Relaxed structures from a DFT study of PF adsorbed on Ru(0001)

They can include metastable forms and reference structures, such as a clean host or a free molecule. Learned potentials proposed many of the starting structures, and made any amorphous part.

A slab (FPRu64), relaxed in rev-vdW-DF2 with the first 32 atoms held:
66
Lattice="10.8425 0 0 -5.4212 9.3898 0 0 0 22.5" pbc="T T F"
Ru 0 1.565 6
Ru 2.711 1.565 6
Ru 5.421 1.565 6
Ru 8.132 1.565 6
Ru -1.355 3.912 6
Ru 1.355 3.912 6
Ru 4.066 3.912 6
Ru 6.777 3.912 6
Ru -2.711 6.26 6
Ru 0 6.26 6
Ru 2.711 6.26 6
Ru 5.421 6.26 6
Ru -4.066 8.607 6
Ru -1.355 8.607 6
Ru 1.355 8.607 6
Ru 4.066 8.607 6
Ru 1.355 0.783 8.138
Ru 4.066 0.783 8.138
Ru 6.777 0.783 8.138
Ru 9.487 0.783 8.138
Ru 0 3.13 8.138
Ru 2.711 3.13 8.138
Ru 5.421 3.13 8.138
Ru 8.132 3.13 8.138
Ru -1.355 5.477 8.138
Ru 1.355 5.477 8.138
Ru 4.066 5.477 8.138
Ru 6.777 5.477 8.138
Ru -2.711 7.825 8.138
Ru 0 7.825 8.138
Ru 2.711 7.825 8.138
Ru 5.421 7.825 8.138
Ru 0.004 1.567 10.268
Ru 2.72 1.563 10.27
Ru 5.429 1.561 10.266
Ru 8.139 1.561 10.262
Ru -1.349 3.909 10.266
Ru 1.371 3.912 10.275
Ru 4.061 3.915 10.275
Ru 6.784 3.908 10.266
Ru 2.719 6.247 10.275
Ru -2.705 6.256 10.269
Ru 0.007 6.256 10.268
Ru 5.428 6.253 10.269
Ru -4.061 8.605 10.268
Ru -1.349 8.604 10.269
Ru 1.361 8.604 10.266
Ru 4.067 8.603 10.268
Ru 1.357 0.782 12.332
Ru 4.07 0.782 12.335
Ru 0.036 3.149 12.33
Ru 2.713 3.116 12.333
Ru 5.394 3.146 12.328
Ru -1.352 5.479 12.333
Ru 1.353 5.479 12.33
Ru 4.079 5.483 12.333
Ru 6.779 5.474 12.334
Ru -2.709 7.824 12.328
Ru 0.001 7.822 12.333
Ru 2.713 7.785 12.33
Ru 5.423 7.824 12.331
Ru 6.692 0.73 12.396
Ru 9.578 0.731 12.392
Ru 8.136 3.23 12.395
P 8.136 1.565 13.933
F 8.156 1.56 15.536

A slab (FPRu64), relaxed in rev-vdW-DF2 with the first 32 atoms held:
66
Lattice="10.8425 0 0 -5.4212 9.3898 0 0 0 22.5" pbc="T T F"
Ru 0 1.565 6
Ru 2.711 1.565 6
Ru 5.421 1.565 6
Ru 8.132 1.565 6
Ru -1.355 3.912 6
Ru 1.355 3.912 6
Ru 4.066 3.912 6
Ru 6.777 3.912 6
Ru -2.711 6.26 6
Ru 0 6.26 6
Ru 2.711 6.26 6
Ru 5.421 6.26 6
Ru -4.066 8.607 6
Ru -1.355 8.607 6
Ru 1.355 8.607 6
Ru 4.066 8.607 6
Ru 1.355 0.783 8.138
Ru 4.066 0.783 8.138
Ru 6.777 0.783 8.138
Ru 9.487 0.783 8.138
Ru 0 3.13 8.138
Ru 2.711 3.13 8.138
Ru 5.421 3.13 8.138
Ru 8.132 3.13 8.138
Ru -1.355 5.477 8.138
Ru 1.355 5.477 8.138
Ru 4.066 5.477 8.138
Ru 6.777 5.477 8.138
Ru -2.711 7.825 8.138
Ru 0 7.825 8.138
Ru 2.711 7.825 8.138
Ru 5.421 7.825 8.138
Ru 2.728 1.57 10.242
Ru 8.125 1.569 10.239
Ru 5.426 6.242 10.243
Ru 0.007 1.562 10.268
Ru 5.428 1.558 10.274
Ru -1.35 3.906 10.273
Ru 1.363 3.905 10.271
Ru 4.07 3.91 10.273
Ru 6.786 3.91 10.274
Ru -2.708 6.256 10.271
Ru 0.006 6.256 10.268
Ru 2.721 6.257 10.271
Ru -4.062 8.605 10.266
Ru -1.35 8.607 10.271
Ru 1.363 8.606 10.273
Ru 4.072 8.603 10.268
Ru 4.072 0.777 12.326
Ru 6.775 0.777 12.327
Ru 2.714 3.136 12.328
Ru 5.423 3.129 12.329
Ru 8.137 3.134 12.327
Ru 0.003 3.16 12.339
Ru -1.355 5.477 12.33
Ru 1.355 5.477 12.329
Ru 4.062 5.471 12.328
Ru 6.785 5.475 12.326
Ru -2.682 7.808 12.336
Ru 0 7.825 12.33
Ru 2.686 7.807 12.339
Ru 1.398 0.801 12.4
Ru 9.449 0.805 12.397
Ru 5.427 7.778 12.399
P -5.419 9.388 14.005
F 0.003 -0.001 15.606
